Relaxed structures: Pnma PtGe(011) on Pna21 BeSiN2(100)

2 cells of PtGe(011) on 3 of BeSiN2(100), with [100] along [010]; the film is strained by −0.3% and −1.8% in the plane and +1.0% along its normal. The learned potential PET-MAD placed the film on the substrate, for up to three pairs of terminations. DFT then relaxed up to 6 Å on each side of the interface, with the rest of the substrate held and the rest of the film rigid, and the same atoms of each slab alone.

The interface (42 Be, 32 Ge, 84 N, 32 Pt and 42 Si atoms), relaxed in r2SCAN+rVV10:
232
Lattice="0 5.7387 0 -14.0166 0 0 0 0 43.2" pbc="T T F"
N -13.415 2.176 7.023
N -8.743 2.176 7.023
N -4.071 2.176 7.023
N -13.388 5.062 6.998
N -8.716 5.062 6.998
N -4.043 5.062 6.998
Si -11.794 2.17 7.232
Si -7.122 2.17 7.232
Si -2.449 2.17 7.232
Be -11.843 5.041 7.22
Be -7.171 5.041 7.22
Be -2.498 5.041 7.22
Be -13.999 0.682 7.641
Be -9.326 0.682 7.641
Be -4.654 0.682 7.641
N -11.054 3.613 7.66
N -6.382 3.613 7.66
N -1.71 3.613 7.66
Si -13.967 3.678 7.698
Si -9.295 3.678 7.698
Si -4.623 3.678 7.698
N -11.091 0.734 7.792
N -6.419 0.734 7.792
N -1.747 0.734 7.792
N -13.459 3.598 9.427
N -8.786 3.598 9.427
N -4.114 3.598 9.427
N -13.411 0.715 9.508
Si -11.686 0.709 9.478
N -8.738 0.715 9.508
Si -7.014 0.709 9.478
N -4.066 0.715 9.508
Si -2.342 0.709 9.478
Be -11.714 3.599 9.538
Be -7.041 3.599 9.538
Be -2.369 3.599 9.538
N -11.079 5.03 10.248
N -6.407 5.03 10.248
N -1.735 5.03 10.248
N -11.111 2.142 10.271
N -6.438 2.142 10.271
N -1.766 2.142 10.271
Be -14.003 2.16 10.254
Be -9.33 2.16 10.254
Be -4.658 2.16 10.254
Si -13.995 5.018 10.272
Si -9.322 5.018 10.272
Si -4.65 5.018 10.272
N -13.426 2.169 11.947
Si -11.678 2.152 11.919
N -8.754 2.169 11.947
Si -7.006 2.152 11.919
N -4.082 2.169 11.947
Si -2.333 2.152 11.919
N -13.452 5.003 11.918
Be -11.679 5.02 11.93
N -8.78 5.003 11.918
Be -7.007 5.02 11.93
N -4.108 5.003 11.918
Be -2.335 5.02 11.93
N -11.09 3.57 12.734
N -6.418 3.57 12.734
N -1.746 3.57 12.734
Be -14.015 0.719 12.751
N -11.116 0.735 12.763
Be -9.343 0.719 12.751
N -6.444 0.735 12.763
Be -4.671 0.719 12.751
N -1.772 0.735 12.763
Si -14.014 3.587 12.762
Si -9.342 3.587 12.762
Si -4.669 3.587 12.762
N -13.426 0.701 14.431
Si -11.678 0.718 14.403
N -8.754 0.701 14.431
Si -7.006 0.718 14.403
N -4.082 0.701 14.431
Si -2.333 0.718 14.403
N -13.452 3.605 14.403
Be -11.679 3.588 14.415
N -8.78 3.605 14.403
Be -7.007 3.588 14.415
N -4.108 3.605 14.403
Be -2.335 3.588 14.415
N -11.116 2.134 15.248
N -6.444 2.134 15.248
N -1.772 2.134 15.248
Be -14.015 2.151 15.235
Be -9.343 2.151 15.235
Be -4.671 2.151 15.235
Si -14.014 5.021 15.247
N -11.09 5.038 15.219
Si -9.342 5.021 15.247
N -6.418 5.038 15.219
Si -4.669 5.021 15.247
N -1.746 5.038 15.219
N -13.426 2.169 16.916
Si -11.678 2.152 16.888
N -8.754 2.169 16.916
Si -7.006 2.152 16.888
N -4.082 2.169 16.916
Si -2.333 2.152 16.888
N -13.452 5.003 16.888
Be -11.679 5.02 16.9
N -8.78 5.003 16.888
Be -7.007 5.02 16.9
N -4.108 5.003 16.888
Be -2.335 5.02 16.9
Be -14.015 0.719 17.72
N -11.116 0.735 17.732
Be -9.343 0.719 17.72
N -6.444 0.735 17.732
Be -4.671 0.719 17.72
N -1.772 0.735 17.732
Si -14.014 3.587 17.732
N -11.09 3.57 17.704
Si -9.342 3.587 17.732
N -6.418 3.57 17.704
Si -4.669 3.587 17.732
N -1.746 3.57 17.704
N -13.425 0.708 19.407
Si -11.675 0.724 19.378
N -8.751 0.732 19.4
Si -6.994 0.733 19.391
N -4.085 0.708 19.404
Si -2.331 0.717 19.368
N -13.438 3.586 19.369
Be -11.665 3.577 19.395
N -8.775 3.603 19.381
Be -7 3.581 19.417
N -4.104 3.588 19.366
Be -2.325 3.567 19.383
N -1.735 5.02 20.123
N -1.768 2.113 20.223
Be -9.356 2.174 20.206
Be -4.68 2.178 20.21
Be -0.016 2.167 20.2
Si -14.012 5.001 20.186
N -11.076 5.038 20.155
Si -9.332 5.038 20.187
N -6.409 5.041 20.18
Si -4.668 5.003 20.186
N -11.116 2.12 20.252
N -6.453 2.129 20.278
N -13.427 5.026 21.815
Be -11.678 4.999 21.82
N -4.05 5.031 21.804
Be -2.307 4.987 21.779
N -8.736 5.089 21.815
Si -11.675 2.176 21.934
N -4.034 2.225 21.95
Si -2.296 2.158 21.91
Be -6.945 5.031 21.921
N -13.417 2.211 22.01
Si -6.946 2.182 21.998
N -8.71 2.218 22.078
Be -4.667 0.758 22.287
Be -0.079 0.733 22.358
Be -9.44 0.762 22.513
N -1.718 3.606 22.535
N -1.704 0.667 22.611
N -11.052 3.616 22.569
N -6.343 3.626 22.639
N -11.147 0.69 22.706
N -6.256 0.732 22.716
Si -9.373 3.731 22.732
Si -4.632 3.683 22.803
Si -0.041 3.686 22.813
Ge -1.911 0.011 24.387
Ge -12.003 0.236 24.403
Ge -5.742 0.47 24.558
Ge -8.982 5.091 24.777
Pt -4.042 4.4 25.002
Pt -13.855 4.479 25.07
Pt -3.54 1.503 25.577
Pt -10.33 1.361 25.75
Pt -6.853 4.235 25.684
Pt -7.54 1.324 25.911
Pt -0.567 1.54 25.88
Pt -11.028 4.298 25.995
Ge -2.019 3.42 26.297
Ge -12.482 2.458 26.579
Ge -5.436 2.517 26.689
Ge -8.933 3.2 26.741
Ge -0.212 5.368 27.582
Ge -3.676 0.29 27.72
Ge -7.2 5.38 27.826
Ge -10.766 0.295 27.886
Pt -5.153 4.24 28.612
Pt -8.68 1.42 28.691
Pt -1.648 1.364 28.712
Pt -12.22 4.207 28.658
Pt -2.24 4.189 28.763
Pt -12.791 1.379 28.964
Pt -5.757 1.393 29.013
Pt -9.263 4.266 29.016
Ge -10.713 2.452 29.902
Ge -3.705 2.452 29.902
Ge -7.198 3.206 29.907
Ge -0.189 3.206 29.907
Ge -8.866 0.336 30.915
Ge -1.858 0.336 30.915
Ge -12.384 5.322 30.905
Ge -5.375 5.322 30.905
Pt -13.805 1.409 31.846
Pt -6.797 1.409 31.846
Pt -10.308 4.25 31.832
Pt -3.299 4.25 31.832
Pt -10.873 1.351 32.158
Pt -3.864 1.351 32.158
Pt -7.373 4.305 32.156
Pt -0.364 4.305 32.156
Ge -8.833 2.508 33.075
Ge -1.825 2.508 33.075
Ge -12.332 3.156 33.072
Ge -5.323 3.156 33.072
Ge -7.053 0.338 34.186
Ge -0.044 0.338 34.186
Ge -10.56 5.328 34.183
Ge -3.551 5.328 34.183
Pt -11.985 1.459 35.013
Pt -4.977 1.459 35.013
Pt -8.482 4.212 35.012
Pt -1.474 4.212 35.012
Pt -12.627 4.273 35.246
Pt -5.619 4.273 35.246
Pt -9.12 1.395 35.25
Pt -2.112 1.395 35.25
Ge -7.019 2.373 36.197
Ge -0.01 2.373 36.197
Ge -10.523 3.299 36.197
Ge -3.515 3.299 36.197

The strained slab of Pnma PtGe(011) alone (32 Ge and 32 Pt atoms), relaxed in r2SCAN+rVV10:
64
Lattice="0 5.7387 0 -14.0166 0 0 0 0 25.6" pbc="T T F"
Ge -12.404 0.324 6.936
Ge -5.395 0.324 6.936
Ge -8.901 5.279 6.936
Ge -1.893 5.279 6.936
Pt -10.322 1.339 8.017
Pt -3.314 1.339 8.017
Pt -13.826 4.265 8.015
Pt -6.818 4.265 8.015
Pt -7.479 1.306 8.197
Pt -0.471 1.306 8.197
Pt -10.982 4.298 8.197
Pt -3.974 4.298 8.197
Ge -12.406 2.418 8.961
Ge -5.398 2.418 8.961
Ge -8.901 3.186 8.964
Ge -1.893 3.186 8.964
Ge -10.649 0.239 10.161
Ge -3.64 0.239 10.162
Ge -7.149 5.366 10.159
Ge -0.141 5.366 10.159
Pt -8.612 1.391 11.083
Pt -1.604 1.391 11.083
Pt -12.116 4.212 11.072
Pt -5.108 4.212 11.072
Pt -12.698 1.385 11.334
Pt -5.689 1.385 11.334
Pt -9.189 4.216 11.335
Pt -2.181 4.216 11.335
Ge -10.641 2.425 12.295
Ge -3.633 2.425 12.295
Ge -7.125 3.18 12.3
Ge -0.117 3.18 12.3
Ge -8.794 0.31 13.308
Ge -1.786 0.31 13.308
Ge -12.311 5.295 13.298
Ge -5.303 5.295 13.298
Pt -13.733 1.383 14.239
Pt -6.725 1.383 14.239
Pt -10.235 4.224 14.225
Pt -3.227 4.224 14.225
Pt -7.301 4.279 14.55
Pt -0.292 4.279 14.55
Pt -10.801 1.325 14.551
Pt -3.792 1.325 14.551
Ge -8.761 2.482 15.468
Ge -1.753 2.482 15.468
Ge -12.26 3.13 15.466
Ge -5.251 3.13 15.466
Ge -13.989 0.311 16.579
Ge -6.981 0.311 16.579
Ge -10.487 5.302 16.576
Ge -3.479 5.302 16.576
Pt -11.913 1.432 17.406
Pt -4.905 1.432 17.406
Pt -8.41 4.186 17.405
Pt -1.402 4.186 17.405
Pt -9.048 1.369 17.643
Pt -2.04 1.369 17.643
Pt -12.555 4.247 17.64
Pt -5.547 4.247 17.64
Ge -13.955 2.347 18.591
Ge -6.947 2.347 18.591
Ge -10.451 3.272 18.59
Ge -3.443 3.272 18.59
